Relaxed surfaces of GeSi2O6 (Pbcn)

Miller indices refer to the conventional cell with roughly a = 12.5 Å, b = 5.2 Å, c = 4.6 Å. A slab's termination, or an adsorbate's site, needn't be the most stable one. Unless it was free, the lattice is the bulk crystal's, which may come from another functional.

A (110) slab (12 Ge, 72 O and 24 Si atoms), relaxed in r2SCAN+rVV10:
108
Lattice="4.5691 0 0 0 13.4677 0 0 0 28.0182" pbc="T T F"
O 3.911 3.524 6.201
O 2.943 10.258 6.201
O 2.866 1.041 6.823
O 3.988 7.775 6.823
Si 2.896 2.601 7.07
Si 3.958 9.335 7.07
O 1.633 3.53 7.257
O 0.651 10.264 7.257
Si 0.165 3.988 7.544
Si 2.12 10.722 7.544
O 4.479 5.439 8.082
O 2.375 12.173 8.082
Ge 3.367 0.101 8.296
O 0.488 0.404 8.323
Ge 3.487 6.835 8.296
O 1.796 7.138 8.323
O 3.831 2.949 8.503
O 3.023 9.682 8.503
O 2.532 1.152 9.488
O 4.321 7.886 9.488
O 1.866 3.533 10.016
O 0.419 10.267 10.016
Ge 0.947 0.35 10.116
Ge 1.338 7.084 10.116
Si 3.265 2.679 10.236
O 2.755 5.984 10.232
Si 3.589 9.413 10.236
O 4.098 12.718 10.232
O 0.191 1.873 10.669
O 2.094 8.607 10.669
O 4.16 4.042 11.011
O 2.694 10.776 11.011
Si 1.106 3.26 11.519
O 0.347 6.392 11.526
Si 1.179 9.994 11.519
O 1.937 13.126 11.526
Si 3.398 5.457 11.717
Si 3.455 12.191 11.717
O 2.554 2.222 11.766
O 4.3 8.956 11.766
O 1.888 4.659 12.269
O 0.396 11.393 12.269
O 4.259 0.099 12.588
O 2.595 6.832 12.588
O 0.382 2.656 13.03
O 1.903 9.39 13.03
Si 1.125 6.035 13.157
Si 1.16 12.769 13.157
Ge 3.428 1.616 13.267
O 4.177 5.133 13.348
Ge 3.425 8.35 13.267
O 2.676 11.867 13.348
O 1.874 0.765 13.803
O 0.411 7.499 13.803
O 2.695 3.138 14.215
O 4.158 9.872 14.215
O 1.893 5.504 14.67
O 0.392 12.238 14.67
Ge 1.141 2.286 14.751
Ge 1.144 9.02 14.751
Si 3.41 4.601 14.861
Si 3.444 11.335 14.861
O 4.187 1.247 14.988
O 2.666 7.981 14.988
O 0.31 3.804 15.43
O 1.974 10.538 15.43
O 4.173 5.977 15.749
O 2.681 12.711 15.749
O 2.016 1.68 16.253
Si 1.114 5.179 16.301
O 0.269 8.414 16.253
Si 1.171 11.913 16.301
Si 3.463 0.643 16.5
O 2.632 4.245 16.493
Si 3.39 7.377 16.5
O 4.222 10.979 16.493
O 1.876 6.595 17.008
O 0.409 13.328 17.008
O 4.378 2.029 17.35
O 2.475 8.763 17.35
Si 1.304 1.224 17.782
O 0.471 4.652 17.786
Si 0.981 7.958 17.782
O 1.814 11.386 17.786
Ge 3.623 3.552 17.902
Ge 3.231 10.286 17.902
O 2.703 0.37 18.002
O 4.15 7.103 18.002
O 2.037 2.751 18.53
O 0.248 9.485 18.53
O 0.738 0.954 19.515
O 1.546 7.688 19.515
O 4.081 3.499 19.696
Ge 1.202 3.801 19.722
O 2.773 10.232 19.696
Ge 1.083 10.535 19.722
O 2.194 5.197 19.936
O 0.09 11.931 19.936
Si 2.449 6.649 20.474
Si 4.404 13.382 20.474
O 2.936 0.372 20.761
O 3.918 7.106 20.761
Si 1.673 1.301 20.948
Si 0.611 8.035 20.948
O 1.703 2.861 21.196
O 0.581 9.595 21.196
O 0.658 0.378 21.817
O 1.626 7.112 21.817

A (011) slab (12 Ge, 72 O and 24 Si atoms), relaxed in r2SCAN+rVV10:
108
Lattice="6.8671 0 0 0 12.4539 0 0 0 23.8812" pbc="T T F"
O 1.401 0.527 6.772
O 1.331 4.581 6.944
O 1.397 8.902 6.903
O 4.025 7.35 7.302
O 4.221 11.354 7.37
O 4.006 3.142 7.467
O 5.644 1.286 7.643
O 5.81 5.334 7.623
Si 2.728 8.217 7.64
Si 2.68 3.985 7.724
O 5.813 9.483 7.72
Ge 2.817 12.304 7.652
Ge 0.118 0.235 8.009
Si 0.139 4.346 8.13
Si 0.235 8.565 8.104
O 1.609 7.226 8.369
O 1.629 11.276 8.462
O 1.619 3.038 8.554
O 3.196 5.272 8.636
Ge 4.801 6.343 8.7
O 3.246 9.423 8.672
Si 4.83 10.399 8.748
O 3.235 1.188 8.788
Si 4.746 2.182 8.775
O 6.099 3.244 9.124
O 6.229 7.445 9.123
O 6.121 11.506 9.135
O 0.789 0.992 9.548
O 0.639 5.078 9.579
O 0.78 9.264 9.569
Ge 2.086 6.245 9.807
Si 2.16 10.357 9.79
Si 2.105 2.116 9.874
O 3.652 11.309 9.914
O 3.66 7.258 10.012
O 3.61 3.066 10.08
O 5.175 1.044 10.305
O 5.182 9.293 10.322
O 5.144 5.06 10.447
Si 6.673 8.348 10.738
Ge 6.722 0.013 10.795
Si 6.617 4.145 10.796
O 1.141 3.053 11.028
O 1.149 7.256 11.016
O 1.297 11.294 10.986
O 2.669 9.434 11.207
Ge 4.001 0.038 11.301
O 2.524 1.188 11.281
O 2.636 5.241 11.251
Si 4.076 8.371 11.326
Si 4.018 4.147 11.395
O 5.547 7.393 11.643
O 5.539 3.18 11.783
O 5.557 11.446 11.761
O 0.183 5.219 12.12
O 0.201 9.407 12.099
O 0.193 1.166 12.239
Si 1.722 10.374 12.486
Si 1.665 2.144 12.555
Ge 1.739 6.265 12.581
O 3.216 7.415 12.6
O 3.104 11.468 12.63
O 3.071 3.207 12.674
O 4.592 1.029 12.865
O 4.443 5.067 12.895
O 4.6 9.28 12.854
Si 5.934 2.122 13.143
Ge 5.886 6.24 13.086
Si 5.99 10.372 13.085
O 0.596 11.287 13.434
O 0.558 3.066 13.559
O 0.565 7.271 13.576
O 2.13 9.293 13.801
O 2.081 1.031 13.869
O 2.089 5.082 13.967
Si 3.635 8.343 14.008
Ge 3.655 0.018 14.074
Si 3.581 4.13 14.091
O 4.96 3.037 14.313
O 4.951 7.219 14.333
O 5.102 11.305 14.302
O 6.486 5.279 14.746
O 6.379 1.218 14.758
O 6.508 9.471 14.758
Si 0.911 4.172 15.133
O 2.506 7.415 15.093
Si 0.994 8.409 15.106
Ge 0.939 0.116 15.181
O 2.494 3.196 15.209
O 2.545 11.499 15.245
O 4.121 9.265 15.327
O 4.111 5.049 15.42
O 4.132 1 15.513
Si 5.505 2.338 15.778
Si 5.601 10.573 15.751
Ge 5.623 6.462 15.872
Si 3.012 1.99 16.241
O 6.794 3.256 16.161
Ge 2.923 6.077 16.23
O 0.096 7.512 16.238
Si 3.061 10.212 16.157
O 6.797 11.561 16.259
O 1.734 9.369 16.414
O 1.52 5.127 16.512
O 1.716 1.123 16.579
O 4.41 10.808 16.938
O 4.343 2.675 16.978
O 4.34 6.754 17.11

A (310) slab (16 Ge, 96 O and 32 Si atoms), relaxed in r2SCAN+rVV10:
144
Lattice="4.5691 0 0 0 19.7893 0 0 0 26.0822" pbc="T T F"
O 0.859 4.574 6.597
O 1.485 8.121 6.635
O 1.426 14.469 6.597
O 0.799 18.016 6.635
O 1.373 1.433 6.672
O 0.912 11.327 6.672
Ge 1.304 6.331 7.246
Si 0.958 9.685 7.243
Ge 0.98 16.226 7.246
Si 1.326 19.579 7.243
Si 0.916 3.005 7.281
Si 1.369 12.899 7.281
O 4.025 9.224 7.59
O 2.829 19.119 7.59
O 2.883 5.817 7.718
O 3.971 15.712 7.718
O 3.999 2.607 7.752
O 2.855 12.501 7.752
O 0.437 0.097 8.633
O 1.848 9.992 8.633
O 1.838 3.381 8.667
O 0.319 6.72 8.736
O 0.446 13.275 8.667
O 1.965 16.614 8.736
Si 3.367 2.725 9.286
Si 3.394 5.974 9.324
Ge 3.415 9.238 9.259
Si 3.487 12.62 9.286
Si 3.459 15.869 9.324
Ge 3.438 19.132 9.259
O 2.668 1.129 9.435
O 2.572 7.591 9.44
O 4.185 11.024 9.435
O 4.281 17.486 9.44
O 4.166 4.408 9.467
O 2.688 14.303 9.467
O 0.282 2.299 10.189
O 1.874 5.497 10.156
O 0.383 8.76 10.203
O 2.003 12.194 10.189
O 0.411 15.392 10.156
O 1.902 18.655 10.203
Si 1.081 3.918 10.287
Si 1.111 7.171 10.326
Si 1.203 13.813 10.287
Si 1.173 17.066 10.326
Ge 1.157 0.656 10.373
Ge 1.128 10.55 10.373
O 2.57 3.161 10.855
O 4.16 6.478 10.94
O 4.284 13.056 10.855
O 2.693 16.373 10.94
O 2.671 9.745 10.991
O 4.182 19.64 10.991
O 0.391 4.137 11.871
O 1.872 7.409 11.888
O 1.893 14.031 11.871
O 0.413 17.304 11.888
O 2.001 0.833 12.013
O 0.284 10.728 12.013
Ge 3.423 3.325 12.505
Si 3.383 6.708 12.51
Ge 3.43 13.22 12.505
Si 3.471 16.603 12.51
Si 3.479 0.064 12.586
O 2.676 5.107 12.642
Si 3.375 9.959 12.586
O 4.178 15.001 12.642
O 4.281 1.673 12.692
O 4.151 8.377 12.677
O 2.573 11.568 12.692
O 2.703 18.272 12.677
O 1.893 2.861 13.44
O 0.288 6.295 13.391
O 1.866 9.485 13.405
O 0.391 12.756 13.44
O 1.996 16.19 13.391
O 0.418 19.38 13.405
Si 1.09 7.904 13.496
Si 1.195 17.798 13.496
Si 1.187 1.26 13.572
Ge 1.146 4.642 13.577
Si 1.098 11.154 13.572
Ge 1.139 14.537 13.577
O 2.569 7.135 14.07
O 4.285 17.029 14.07
O 2.697 0.559 14.194
O 4.178 3.831 14.211
O 4.156 10.454 14.194
O 2.676 13.726 14.211
O 0.409 1.49 15.142
O 0.387 8.118 15.092
O 1.876 11.385 15.142
O 1.898 18.012 15.092
O 1.999 4.806 15.227
O 0.286 14.701 15.227
Ge 3.413 7.312 15.709
Ge 3.441 17.207 15.709
Si 3.458 0.797 15.756
Si 3.488 4.05 15.795
Si 3.396 10.691 15.756
Si 3.366 13.944 15.795
O 2.696 2.471 15.927
O 4.287 5.669 15.893
O 2.667 9.103 15.879
O 4.158 12.365 15.927
O 2.566 15.564 15.893
O 4.186 18.997 15.879
O 1.997 0.377 16.642
O 0.403 3.56 16.615
O 1.901 6.839 16.648
O 0.288 10.272 16.642
O 1.881 13.455 16.615
O 0.384 16.734 16.648
Si 1.175 1.994 16.758
Si 1.202 5.243 16.796
Ge 1.131 8.625 16.823
Si 1.11 11.888 16.758
Si 1.082 15.137 16.796
Ge 1.154 18.519 16.823
O 4.25 1.248 17.347
O 2.604 11.143 17.347
O 2.731 4.587 17.415
O 4.133 7.871 17.449
O 4.123 14.482 17.415
O 2.721 17.765 17.449
O 0.57 5.361 18.33
O 1.714 15.256 18.33
O 1.686 2.151 18.364
O 0.599 12.045 18.364
O 1.741 8.638 18.492
O 0.544 18.533 18.492
Ge 3.265 1.636 18.836
Si 3.653 4.963 18.802
Si 3.243 8.178 18.839
Ge 3.589 11.531 18.836
Si 3.201 14.858 18.802
Si 3.611 18.072 18.839
O 3.196 6.535 19.41
O 3.77 9.741 19.447
O 3.657 16.43 19.41
O 3.084 19.636 19.447
O 3.71 3.394 19.485
O 3.144 13.288 19.485

A (101) slab (12 Ge, 72 O and 24 Si atoms), relaxed in r2SCAN+rVV10:
108
Lattice="5.1264 0 0 0 13.2656 0 0 0 26.7306" pbc="T T F"
O 2.82 6.129 6.597
O 4.519 13.007 6.614
O 2.044 1.172 6.831
O 3.389 3.403 6.99
O 4.304 8.266 7.119
O 1.471 8.892 7.164
Ge 2.713 7.727 7.339
O 4.695 10.657 7.545
Ge 0.618 0.546 7.593
Si 3.249 4.915 7.604
O 2.181 11.45 7.581
Si 3.733 11.902 7.562
Si 2.987 2.099 7.861
Si 0.129 9.217 8.071
O 4.654 5.279 8.352
O 4.507 1.626 8.47
O 1.92 4.717 8.484
O 0.712 12.786 9.038
O 3.305 12.812 8.984
O 2.012 2.024 9.131
O 2.494 7.625 9.081
Si 1.952 11.55 9.33
O 0.86 10.169 9.547
Si 0.748 5.014 9.552
O 4.982 8.193 9.629
O 3.206 10.53 9.866
Ge 4.393 0.377 10.172
Ge 3.59 7.013 10.245
O 0.577 3.59 10.484
O 3.161 3.561 10.649
O 4.604 5.62 10.65
O 1.869 5.888 10.569
Si 1.923 2.45 10.788
Si 0.649 9.134 10.899
O 0.677 1.104 11.099
O 2.006 12.084 11.087
O 4.559 12.166 11.246
O 3.156 1.199 11.288
Si 3.296 10.938 11.477
Si 4.305 4.17 11.636
O 4.46 9.655 11.839
O 3.179 7.521 11.914
O 0.533 7.686 11.908
O 1.892 9.776 11.918
Ge 1.68 6.234 12.304
Ge 0.861 12.881 12.295
O 1.951 2.67 12.661
O 4.532 2.794 12.719
O 0.541 4.792 12.69
O 3.196 5.049 12.689
Si 3.33 1.561 13.037
Si 4.337 8.282 13.016
O 3.093 11.282 13.229
O 4.509 0.299 13.324
O 0.617 11.393 13.406
O 2.033 0.41 13.502
Si 0.789 3.41 13.714
Si 1.796 10.131 13.693
O 1.93 6.643 14.042
O 4.585 6.899 14.041
O 0.594 8.898 14.011
O 3.176 9.021 14.069
Ge 3.446 5.458 14.426
Ge 4.265 12.076 14.436
O 3.235 1.916 14.812
O 4.593 4.006 14.823
O 1.947 4.171 14.817
O 0.667 2.037 14.891
Si 0.822 7.522 15.095
Si 1.83 0.753 15.254
O 1.97 10.492 15.443
O 0.568 12.792 15.484
O 4.449 10.588 15.631
O 3.121 12.874 15.644
Si 4.477 2.558 15.832
Si 3.203 9.242 15.943
O 0.523 6.072 16.081
O 1.965 8.131 16.082
O 3.257 5.804 16.162
O 4.549 8.102 16.247
Ge 1.536 4.678 16.485
Ge 0.733 11.314 16.558
O 1.921 1.161 16.865
O 0.144 3.499 17.101
O 4.267 1.523 17.184
Si 4.379 6.678 17.178
Si 3.174 0.142 17.401
O 3.114 9.668 17.599
O 2.632 4.067 17.65
O 1.822 12.146 17.746
O 4.414 12.171 17.692
O 3.207 6.975 18.246
O 0.619 10.066 18.261
O 0.472 6.413 18.379
Si 4.998 2.474 18.66
Si 2.14 9.593 18.87
O 2.945 0.242 19.15
Si 1.877 6.777 19.126
Ge 4.508 11.145 19.138
O 0.432 1.035 19.186
Si 1.393 13.055 19.168
Ge 2.413 3.965 19.391
O 3.656 2.8 19.567
O 0.822 3.426 19.612
O 1.738 8.289 19.741
O 3.083 10.52 19.899
O 2.306 5.563 20.134
O 0.607 11.951 20.116

A (011) slab (20 Ge, 120 O and 40 Si atoms), relaxed in r2SCAN+rVV10 with the first 72 atoms held:
180
Lattice="6.8671 0 0 0 12.4539 0 0 0 30.7031" pbc="T T F"
O 0.189 5.214 12.086
O 0.209 9.408 12.066
O 0.181 1.174 12.221
Si 1.762 10.34 12.416
Si 1.695 2.114 12.49
Ge 1.787 6.227 12.505
O 3.234 7.401 12.648
O 3.084 3.181 12.693
O 3.101 11.441 12.672
O 4.553 1.013 12.915
O 4.419 5.053 12.939
O 4.57 9.273 12.893
Ge 5.867 6.227 13.081
Si 5.958 10.34 13.096
Si 5.892 2.114 13.171
O 0.606 11.28 13.365
O 0.578 3.046 13.52
O 0.598 7.24 13.5
O 2.103 1.013 13.792
O 2.122 9.273 13.772
O 2.094 5.053 13.927
Si 3.675 8.341 14.121
Ge 3.7 0 14.211
Si 3.609 4.113 14.196
O 4.997 3.046 14.399
O 5.015 7.24 14.377
O 5.148 11.28 14.353
O 6.333 1.174 14.644
O 6.466 5.214 14.621
O 6.484 9.408 14.599
Ge 0.913 0 14.787
Si 1.005 8.341 14.802
Si 0.939 4.113 14.876
O 2.519 7.401 15.071
O 2.491 3.181 15.226
O 2.511 11.441 15.206
O 4.016 5.214 15.497
O 4.036 9.408 15.477
O 4.008 1.174 15.632
Si 5.588 10.34 15.827
Si 5.522 2.114 15.901
Ge 5.614 6.227 15.916
O 0.043 3.181 16.104
O 0.194 7.401 16.059
O 0.061 11.441 16.082
O 1.512 1.013 16.326
O 1.379 5.053 16.35
O 1.53 9.273 16.304
Ge 2.827 6.227 16.492
Si 2.918 10.34 16.507
Si 2.852 2.114 16.582
O 4.433 11.28 16.776
O 4.405 3.046 16.931
O 4.424 7.24 16.911
O 5.93 1.013 17.203
O 5.949 9.273 17.183
O 5.921 5.053 17.338
Si 0.635 8.341 17.532
Ge 0.66 0 17.622
Si 0.569 4.113 17.607
O 1.957 3.046 17.81
O 1.974 7.24 17.788
O 2.108 11.28 17.764
O 3.426 5.214 18.032
O 3.443 9.408 18.01
O 3.293 1.174 18.055
Ge 4.74 0 18.198
Si 4.832 8.341 18.213
Si 4.766 4.113 18.287
O 6.346 7.401 18.482
O 6.318 3.181 18.637
O 6.338 11.441 18.617
O 1.394 0.522 6.762
O 1.326 4.57 6.933
O 1.397 8.901 6.891
O 4.028 7.341 7.299
O 4.222 11.345 7.367
O 4.007 3.129 7.462
O 5.807 5.32 7.625
Si 2.729 8.21 7.624
Ge 2.817 12.297 7.633
O 5.64 1.275 7.654
Si 2.679 3.972 7.707
O 5.808 9.475 7.724
Ge 0.116 0.222 8.006
Si 0.138 4.329 8.125
Si 0.234 8.559 8.093
O 1.607 7.216 8.343
O 1.629 11.266 8.44
O 1.616 3.024 8.537
O 3.197 5.259 8.618
Ge 4.801 6.334 8.702
O 3.246 9.41 8.663
O 3.232 1.175 8.773
Si 4.739 2.172 8.786
Si 4.825 10.393 8.756
O 6.097 3.232 9.131
O 6.231 7.436 9.121
O 6.121 11.494 9.139
O 0.783 0.98 9.54
O 0.639 5.065 9.566
O 0.784 9.255 9.554
Si 2.109 2.097 9.848
Ge 2.088 6.229 9.772
Si 2.164 10.35 9.764
O 3.652 11.293 9.917
O 3.66 7.239 10.016
O 3.614 3.046 10.075
O 5.157 1.018 10.332
O 5.175 9.275 10.338
O 5.137 5.038 10.467
Si 6.672 8.341 10.726
Ge 6.705 0.009 10.794
Si 6.612 4.134 10.791
O 1.151 3.04 11.009
O 1.165 7.244 10.988
O 1.308 11.285 10.963
O 2.65 5.213 11.22
O 2.673 9.411 11.192
O 2.525 1.165 11.251
Ge 3.989 0.003 11.357
Si 4.018 4.112 11.432
Si 4.072 8.342 11.362
O 5.553 7.387 11.65
O 5.533 3.168 11.803
O 5.553 11.431 11.778
O 0.975 5.204 18.925
O 0.994 9.395 18.9
O 0.974 1.16 19.053
Si 2.455 2.115 19.341
Ge 2.538 6.23 19.346
Si 2.509 10.339 19.271
O 3.855 3.184 19.511
O 4.002 7.392 19.452
O 3.877 11.44 19.483
O 5.362 1.017 19.715
O 5.219 5.058 19.74
O 5.376 9.267 19.695
Ge 6.69 6.236 19.909
Si 6.782 10.361 19.912
Si 6.722 2.115 19.977
O 1.39 11.265 20.236
O 1.352 3.048 20.365
O 1.37 7.245 20.371
O 2.913 9.273 20.628
O 2.867 1.012 20.687
O 2.875 5.066 20.786
Ge 4.44 0.002 20.931
Si 4.363 4.123 20.939
Si 4.418 8.324 20.855
O 5.743 3.028 21.149
O 5.888 11.292 21.137
O 5.745 7.207 21.163
O 0.296 1.209 21.582
O 0.406 5.267 21.564
O 0.43 9.459 21.572
Si 1.702 4.166 21.947
O 3.295 7.402 21.93
Si 1.788 8.399 21.917
Ge 1.726 0.107 22.001
O 3.281 3.183 22.04
O 3.33 11.486 22.085
O 4.911 9.251 22.166
O 4.898 5.039 22.263
O 4.92 0.989 22.361
Si 6.293 2.332 22.61
Si 6.389 10.556 22.578
Ge 6.411 6.449 22.697
O 0.719 3.248 22.98
O 0.887 7.501 23.049
Si 3.848 10.199 22.996
Si 3.798 1.983 23.079
Ge 3.71 6.07 23.07
O 0.721 11.546 23.078
O 2.52 9.356 23.241
O 2.305 5.118 23.336
O 2.499 1.115 23.404
O 5.131 2.674 23.812
O 5.201 10.797 23.77
O 5.133 6.749 23.941

A (310) slab (24 Ge, 144 O and 48 Si atoms), relaxed in r2SCAN+rVV10 with the first 72 atoms held:
216
Lattice="4.5691 0 0 0 19.7893 0 0 0 32.5345" pbc="T T F"
O 1.893 2.862 13.436
O 0.286 6.296 13.402
O 1.865 9.487 13.404
O 0.392 12.757 13.436
O 1.999 16.191 13.402
O 0.42 19.382 13.404
Si 1.093 7.905 13.496
Si 1.192 17.8 13.496
Si 1.192 1.26 13.556
Ge 1.142 4.643 13.575
Si 1.093 11.155 13.556
Ge 1.142 14.538 13.575
O 2.57 7.134 14.081
O 4.283 17.029 14.081
O 2.705 0.558 14.186
O 4.177 3.83 14.22
O 4.149 10.453 14.186
O 2.677 13.725 14.22
O 0.42 1.499 15.122
O 0.392 8.121 15.088
O 1.865 11.394 15.122
O 1.893 18.016 15.088
O 1.999 4.818 15.227
O 0.286 14.713 15.227
Ge 3.427 7.308 15.733
Ge 3.427 17.203 15.733
Si 3.477 0.797 15.753
Si 3.477 4.047 15.812
Si 3.377 10.692 15.753
Si 3.377 13.942 15.812
O 2.705 2.465 15.904
O 4.283 5.656 15.906
O 2.677 9.089 15.872
O 4.149 12.359 15.904
O 2.57 15.551 15.906
O 4.177 18.984 15.872
O 1.999 0.385 16.628
O 0.42 3.576 16.63
O 0.286 10.28 16.628
O 1.865 13.471 16.63
Si 1.192 1.994 16.722
O 1.893 6.846 16.663
Si 1.093 11.889 16.722
O 0.392 16.741 16.663
Si 1.192 5.244 16.782
Ge 1.142 8.627 16.801
Si 1.093 15.139 16.782
Ge 1.142 18.522 16.801
O 4.283 1.223 17.307
O 2.57 11.118 17.307
O 2.705 4.542 17.412
O 4.177 7.814 17.446
O 4.149 14.437 17.412
O 2.677 17.709 17.446
O 1.893 2.211 18.314
O 0.42 5.483 18.349
O 0.392 12.105 18.314
O 1.865 15.378 18.349
O 1.999 8.802 18.454
O 0.286 18.697 18.454
Ge 3.427 1.398 18.959
Si 3.477 4.781 18.979
Si 3.477 8.031 19.038
Ge 3.427 11.292 18.959
Si 3.377 14.675 18.979
Si 3.377 17.925 19.038
O 4.177 3.179 19.098
O 2.705 6.449 19.131
O 4.283 9.64 19.132
O 2.677 13.073 19.098
O 4.149 16.343 19.131
O 2.57 19.534 19.132
O 0.859 4.575 6.599
O 1.485 8.121 6.638
O 1.425 14.469 6.599
O 0.8 18.015 6.638
O 1.374 1.432 6.674
O 0.911 11.327 6.674
Ge 1.304 6.331 7.25
Si 0.958 9.684 7.244
Ge 0.981 16.225 7.25
Si 1.327 19.578 7.244
Si 0.917 3.005 7.282
Si 1.368 12.899 7.282
O 4.024 9.223 7.592
O 2.829 19.118 7.592
O 2.883 5.817 7.723
O 3.971 15.712 7.723
O 3.999 2.608 7.753
O 2.855 12.502 7.753
O 0.436 0.096 8.634
O 1.848 9.991 8.634
O 1.839 3.382 8.669
O 0.319 6.72 8.74
O 0.446 13.276 8.669
O 1.966 16.614 8.74
Si 3.367 2.726 9.288
Si 3.394 5.975 9.329
Ge 3.415 9.236 9.261
Si 3.486 12.621 9.288
Si 3.459 15.869 9.329
Ge 3.438 19.131 9.261
O 2.669 1.129 9.434
O 2.572 7.59 9.446
O 4.184 11.024 9.434
O 4.282 17.485 9.446
O 4.166 4.408 9.47
O 2.687 14.303 9.47
O 0.283 2.3 10.189
O 1.873 5.497 10.16
O 0.383 8.76 10.205
O 2.002 12.194 10.189
O 0.411 15.392 10.16
O 1.902 18.654 10.205
Si 1.082 3.918 10.289
Si 1.11 7.17 10.331
Si 1.202 13.813 10.289
Si 1.174 17.065 10.331
Ge 1.156 0.655 10.369
Ge 1.129 10.55 10.369
O 2.571 3.162 10.857
O 4.16 6.478 10.946
O 4.283 13.057 10.857
O 2.694 16.373 10.946
O 2.67 9.743 10.99
O 4.183 19.638 10.99
O 0.39 4.139 11.873
O 1.871 7.408 11.895
O 1.895 14.033 11.873
O 0.414 17.302 11.895
O 2.002 0.832 12.007
O 0.282 10.727 12.007
Ge 3.424 3.327 12.509
Si 3.382 6.709 12.521
Ge 3.43 13.221 12.509
Si 3.471 16.604 12.521
Si 3.481 0.063 12.586
O 2.676 5.107 12.645
Si 3.373 9.958 12.586
O 4.178 15.002 12.645
O 4.283 1.674 12.683
O 4.15 8.376 12.678
O 2.571 11.569 12.683
O 2.704 18.271 12.678
O 0.391 0.934 19.889
O 1.998 4.367 19.852
Si 1.196 5.978 19.948
O 0.419 7.559 19.857
O 1.893 10.829 19.889
O 0.286 14.262 19.852
Si 1.088 15.872 19.948
O 1.866 17.454 19.857
Ge 1.139 2.714 20.025
Si 1.187 9.227 20.014
Ge 1.145 12.609 20.025
Si 1.098 19.122 20.014
O 4.287 5.209 20.527
O 2.567 15.103 20.527
O 2.698 8.528 20.639
O 4.155 18.423 20.639
O 2.674 1.902 20.662
O 4.179 11.797 20.662
O 1.899 6.192 21.544
O 0.386 16.087 21.544
O 0.409 9.458 21.588
O 1.876 19.352 21.588
O 0.286 2.879 21.678
O 1.999 12.773 21.678
Si 3.367 2.123 22.246
Ge 3.44 5.386 22.165
Si 3.459 8.765 22.203
Si 3.487 12.017 22.246
Ge 3.413 15.28 22.165
Si 3.395 18.66 22.203
O 2.567 3.742 22.346
O 4.186 7.176 22.33
O 4.287 13.636 22.346
O 2.668 17.071 22.33
O 4.158 0.544 22.374
O 2.696 10.439 22.374
O 1.882 1.633 23.065
O 0.385 4.912 23.1
O 1.997 8.345 23.089
O 0.403 11.527 23.065
O 1.9 14.807 23.1
O 0.287 18.24 23.089
Si 1.11 0.067 23.205
Si 1.083 3.315 23.247
Si 1.175 9.961 23.205
Si 1.202 13.21 23.247
Ge 1.154 6.7 23.274
Ge 1.131 16.594 23.274
O 4.25 9.216 23.795
O 2.603 19.111 23.795
O 4.124 2.659 23.866
O 2.721 5.945 23.901
O 2.73 12.554 23.866
O 4.133 15.839 23.901
O 0.598 0.224 24.811
O 1.715 3.433 24.781
O 1.686 10.118 24.811
O 0.57 13.328 24.781
O 0.545 6.713 24.943
O 1.74 16.607 24.943
Si 3.201 3.036 25.252
Si 3.612 6.252 25.29
Ge 3.265 9.605 25.285
Si 3.653 12.931 25.252
Si 3.242 16.147 25.29
Ge 3.589 19.5 25.285
O 3.144 1.466 25.935
O 3.658 4.609 25.86
O 3.084 7.815 25.897
O 3.71 11.361 25.935
O 3.195 14.503 25.86
O 3.769 17.71 25.897
